Relaxed structures: BaHfAs2O8

In BaHfAs2O8, every As atom was replaced by Sb or Bi. Each began in the structure of BaHfAs2O8, and the atoms and the lattice relaxed within its symmetry.

BaHfAs2O8 (C2/m), relaxed in PBEsol (VASP):
{"group": "C2/m", "cell": {"a": 8.604, "b": 5.577, "c": 7.901, "beta": 93.29}, "sites": [["As", "4i", 0.1321, 0.5, 0.2823], ["Ba", "2a", 0, 0, 0], ["Hf", "2c", 0, 0, 0.5], ["O", "4i", 0.195, 0.5, 0.085], ["O", "4i", 0.2319, 0, 0.5533], ["O", "8j", 0.0184, 0.2492, 0.3068]]}

BaHfAs2O8 (C2/m), relaxed in mBEEF (VASP):
{"group": "C2/m", "cell": {"a": 8.746, "b": 5.564, "c": 8.014, "beta": 92.76}, "sites": [["As", "4i", 0.1367, 0.5, 0.2843], ["Ba", "2a", 0, 0, 0], ["Hf", "2c", 0, 0, 0.5], ["O", "4i", 0.1947, 0.5, 0.0896], ["O", "4i", 0.2247, 0, 0.5628], ["O", "8j", 0.0268, 0.2512, 0.3121]]}

BaHfSb2O8 (C2/m), relaxed in PBEsol (VASP):
{"group": "C2/m", "cell": {"a": 8.604, "b": 5.942, "c": 7.912, "beta": 93.32}, "sites": [["Ba", "2a", 0, 0, 0], ["Hf", "2c", 0, 0, 0.5], ["O", "4i", 0.1953, 0.5, 0.0639], ["O", "4i", 0.2359, 0, 0.5244], ["O", "8j", 0.0028, 0.2345, 0.3047], ["Sb", "4i", 0.1252, 0.5, 0.2825]]}

BaHfSb2O8 (C2/m), relaxed in r2SCAN (VASP):
{"group": "C2/m", "cell": {"a": 8.631, "b": 5.938, "c": 7.968, "beta": 93.63}, "sites": [["Ba", "2a", 0, 0, 0], ["Hf", "2c", 0, 0, 0.5], ["O", "4i", 0.1929, 0.5, 0.0677], ["O", "4i", 0.2352, 0, 0.527], ["O", "8j", 0.0035, 0.2364, 0.3069], ["Sb", "4i", 0.1245, 0.5, 0.2838]]}

BaHfSb2O8 (C2/m), relaxed in mBEEF (VASP):
{"group": "C2/m", "cell": {"a": 8.901, "b": 5.921, "c": 8.041, "beta": 92.17}, "sites": [["Ba", "2a", 0, 0, 0], ["Hf", "2c", 0, 0, 0.5], ["O", "4i", 0.2016, 0.5, 0.0712], ["O", "4i", 0.2253, 0, 0.5363], ["O", "8j", 0.0149, 0.2381, 0.3107], ["Sb", "4i", 0.1338, 0.5, 0.2858]]}

BaHfBi2O8 (C2/m), unstable to distortion according to a learned potential, relaxed in PBEsol (VASP):
{"group": "C2/m", "cell": {"a": 7.893, "b": 6.656, "c": 7.321, "beta": 101.82}, "sites": [["Ba", "2a", 0, 0, 0], ["Bi", "4i", 0.0459, 0.5, 0.2409], ["Hf", "2c", 0, 0, 0.5], ["O", "4i", 0.1669, 0.5, 0.0081], ["O", "4i", 0.2348, 0.5, 0.475], ["O", "8j", 0.0262, 0.2121, 0.7112]]}

BaHfBi2O8 (C2/m), unstable to distortion according to a learned potential, relaxed in mBEEF (VASP):
{"group": "C2/m", "cell": {"a": 8.203, "b": 6.605, "c": 7.426, "beta": 103.01}, "sites": [["Ba", "2a", 0, 0, 0], ["Bi", "4i", 0.054, 0.5, 0.2372], ["Hf", "2c", 0, 0, 0.5], ["O", "4i", 0.1614, 0.5, 0.0061], ["O", "4i", 0.2467, 0.5, 0.4576], ["O", "8j", 0.0183, 0.2157, 0.709]]}

BaHfSb2O8 (C2/m), held on the lattice of BaHfAs2O8, relaxed in HSE06 (VASP):
{"group": "C2/m", "cell": {"a": 8.729, "b": 5.563, "c": 7.98, "beta": 92.66}, "sites": [["Ba", "2a", 0, 0, 0], ["Hf", "2c", 0, 0, 0.5], ["O", "4i", 0.2002, 0.5, 0.0656], ["O", "4i", 0.2319, 0, 0.5261], ["O", "8j", 0.0046, 0.2381, 0.3039], ["Sb", "4i", 0.1374, 0.5, 0.2829]]}

BaHfSb2O8 (C2/m), held on the lattice of BaHfAs2O8, relaxed in PBEsol (VASP):
{"group": "C2/m", "cell": {"a": 8.604, "b": 5.577, "c": 7.901, "beta": 93.29}, "sites": [["Ba", "2a", 0, 0, 0], ["Hf", "2c", 0, 0, 0.5], ["O", "4i", 0.1963, 0.5, 0.0602], ["O", "4i", 0.2367, 0, 0.5177], ["O", "8j", 0.003, 0.2369, 0.6991], ["Sb", "4i", 0.1341, 0.5, 0.2819]]}

BaHfSb2O8 (C2/m), held on the lattice of BaHfAs2O8, relaxed in mBEEF (VASP):
{"group": "C2/m", "cell": {"a": 8.747, "b": 5.564, "c": 8.014, "beta": 92.78}, "sites": [["Ba", "2a", 0, 0, 0], ["Hf", "2c", 0, 0, 0.5], ["O", "4i", 0.1986, 0.5, 0.0662], ["O", "4i", 0.2308, 0, 0.5269], ["O", "8j", 0.0049, 0.2382, 0.3053], ["Sb", "4i", 0.1374, 0.5, 0.2835]]}
